Relaxed structures from a DFT study of CO adsorbed on fluorinated β-Ga2O3(010), with 2.9 terminal F and 8.7 bridging F per nm²

They can include metastable forms and reference structures, such as a clean host or a free molecule. Learned potentials proposed many of the starting structures, and made any amorphous part.

A slab (CF32Ga48O57), relaxed in r2SCAN+rVV10 with the first 48 atoms held:
138
Lattice="11.595 0 0 -2.9132 11.8541 0 0 0 27" pbc="T T F"
F 0.421 1.846 5.002
F 6.207 1.847 5.006
F 2.45 10.017 5.001
F 8.243 10.016 5
F 1.438 5.93 5.186
F 7.235 5.929 5.186
F 4.337 5.929 5.371
F 10.134 5.93 5.371
Ga 0.072 5.023 6.224
Ga 5.868 5.022 6.224
Ga 2.802 6.839 6.224
Ga 8.6 6.838 6.224
F 1.545 0.019 6.572
F 7.342 0.02 6.572
Ga 1.179 1.976 6.566
Ga 6.975 1.976 6.567
O 1.456 3.825 6.609
F 4.438 3.794 6.647
O 7.253 3.825 6.608
F 10.237 3.793 6.646
O 1.418 8.035 6.608
O 7.216 8.034 6.609
F -1.565 8.067 6.646
F 4.232 8.066 6.645
Ga 1.692 9.885 6.566
Ga 7.489 9.884 6.566
F 1.327 11.842 6.574
F 7.125 11.844 6.573
O 0.003 5.939 7.832
O 2.871 5.923 7.832
O 5.801 5.938 7.832
O 8.669 5.922 7.832
O 2.711 2.022 7.922
O 8.508 2.022 7.923
Ga 2.882 4.02 7.894
Ga 8.68 4.019 7.893
Ga -0.009 7.841 7.893
Ga 5.79 7.84 7.894
O 0.161 9.838 7.921
O 5.959 9.839 7.92
Ga 4.268 1.071 8.055
Ga 10.066 1.071 8.054
O 0.104 1.823 8.086
O 5.9 1.823 8.087
O 2.77 10.037 8.085
O 8.567 10.038 8.085
Ga -1.396 10.79 8.053
Ga 4.402 10.79 8.053
Ga -0.033 4.85 9.322
Ga 5.765 4.851 9.325
Ga 2.908 7.008 9.327
Ga 8.704 7.011 9.321
O 4.158 3.974 9.375
O 9.958 3.968 9.373
O -1.285 7.891 9.372
O 4.514 7.887 9.375
O 1.539 3.849 9.472
O 7.337 3.848 9.471
O 1.335 8.011 9.47
O 7.132 8.013 9.469
O 4.264 0.061 9.589
O 10.062 0.061 9.588
Ga 1.341 1.858 9.562
Ga 7.139 1.858 9.562
Ga 1.532 10.003 9.56
Ga 7.329 10.003 9.561
O -1.391 11.8 9.588
O 4.405 11.8 9.587
Ga 2.989 4.08 10.894
Ga 8.788 4.075 10.89
O 0.064 5.871 10.865
O 5.867 5.87 10.868
O 2.806 5.992 10.873
O 8.609 5.987 10.861
Ga -0.112 7.784 10.888
Ga 5.684 7.784 10.897
O 2.791 2.088 10.985
O 8.588 2.085 10.985
O 0.082 9.776 10.984
O 5.878 9.778 10.983
Ga 4.362 1.083 11.13
Ga 10.159 1.081 11.131
O 0.17 1.96 11.081
O 5.969 1.96 11.081
O 2.701 9.898 11.077
O 8.499 9.899 11.078
Ga -1.491 10.778 11.129
Ga 4.306 10.778 11.129
O 4.227 4.115 12.371
O 10.026 4.105 12.368
Ga 0.06 4.864 12.4
Ga 5.858 4.869 12.408
Ga 2.82 7.003 12.412
Ga 8.608 7.006 12.39
O 4.453 7.745 12.37
O -1.354 7.753 12.36
O 1.613 3.906 12.535
O 7.41 3.909 12.539
O 1.257 7.949 12.536
O 7.051 7.951 12.52
O 1.46 0.013 12.621
O 7.258 0.009 12.623
Ga 1.447 1.915 12.56
Ga 7.244 1.911 12.56
Ga 1.423 9.947 12.557
Ga 7.217 9.941 12.558
O 1.41 11.85 12.622
O 7.21 11.844 12.622
F -0.111 2.133 13.815
O 2.874 2.108 13.847
F 5.688 2.137 13.809
O 8.673 2.103 13.844
F 2.972 9.73 13.796
F 8.784 9.722 13.802
O -0.001 9.752 13.849
Ga 3.149 3.955 13.887
Ga 8.941 3.952 13.881
F 0.075 5.948 13.883
F 2.763 5.901 13.879
F 8.591 5.912 13.861
F 5.887 5.951 13.896
Ga -0.278 7.905 13.877
Ga 5.524 7.902 13.909
O 5.798 9.749 13.855
Ga 4.259 0.91 14.229
Ga 10.053 0.903 14.229
Ga 4.407 10.941 14.228
Ga -1.384 10.951 14.226
F 5.791 0.001 15.084
F 8.673 11.847 15.086
F 2.891 0.003 15.268
F 5.775 11.853 15.27
F 3.923 4.088 15.445
F -1.077 7.776 15.429
F 4.532 7.792 15.35
F 9.647 4.107 15.468
O 7.377 7.802 15.611
C 7.861 7.836 16.633
